Relaxed structures: Im-3m Na(100) on Fd-3m Ti2C(100)

2 cells of Na(100) on 1 of Ti2C(100), with [011] along [011]; the film is strained by +2.9% and +2.9% in the plane and −3.2% along its normal. The learned potential PET-MAD placed the film on the substrate, for up to three pairs of terminations. DFT then relaxed up to 6 Å on each side of the interface, with the rest of the substrate held and the rest of the film rigid, and the same atoms of each slab alone.

The interface (C12Na12Ti24), relaxed in r2SCAN+rVV10:
48
Lattice="6.0895 0 0 0 6.0895 0 0 0 35.84" pbc="T T F"
C 1.515 0 6.539
C 4.572 6.088 6.541
Ti 3.043 1.426 6.692
Ti 3.044 4.661 6.689
Ti 6.089 1.419 6.77
Ti 0.002 4.67 6.763
C 3.044 4.576 8.749
Ti 4.506 0 8.751
C 3.044 1.513 8.75
Ti 1.597 3.045 8.76
Ti 4.488 3.047 8.759
Ti 1.582 6.088 8.752
Ti 3.044 1.598 10.838
Ti 3.045 4.496 10.84
Ti 0 1.595 10.909
C 1.52 3.044 10.863
C 4.57 3.044 10.861
Ti 0.001 4.496 10.908
Ti 1.446 0.001 13.044
Ti 4.644 0.001 13.045
C 0 1.522 13.008
Ti 1.439 3.045 12.959
Ti 4.651 3.046 12.958
C 0 4.57 13.005
C 1.538 0 15.133
C 4.553 0 15.134
Ti 0.001 1.436 15.105
Ti 0.001 4.653 15.101
Ti 3.045 1.46 15.196
Ti 3.046 4.631 15.194
Ti 1.62 3.043 17.157
Ti 4.471 3.042 17.158
Ti 1.607 6.088 17.215
Ti 4.484 6.089 17.216
C 3.045 1.54 17.39
C 3.046 4.549 17.376
Na 0.015 1.608 19.736
Na 3.046 4.451 19.822
Na 0.006 4.643 21.223
Na 3.066 1.427 21.414
Na 0.026 1.559 23.405
Na 3.064 4.52 23.417
Na 3.071 1.519 25.476
Na 0.026 4.563 25.476
Na 0.014 1.504 27.489
Na 3.059 4.548 27.489
Na 3.059 1.508 29.51
Na 0.014 4.553 29.51

The strained slab of Im-3m Na(100) alone (Na12), relaxed in r2SCAN+rVV10:
12
Lattice="6.0895 0 0 0 6.0895 0 0 0 24" pbc="T T F"
Na 0.032 1.529 6.961
Na 3.089 4.579 6.962
Na 3.083 1.531 9
Na 0.048 4.574 9.002
Na 0.039 1.535 10.984
Na 3.093 4.578 10.982
Na 3.088 1.538 13.005
Na 0.043 4.582 13.005
Na 0.031 1.523 15.018
Na 3.076 4.567 15.018
Na 3.076 1.527 17.039
Na 0.032 4.572 17.039
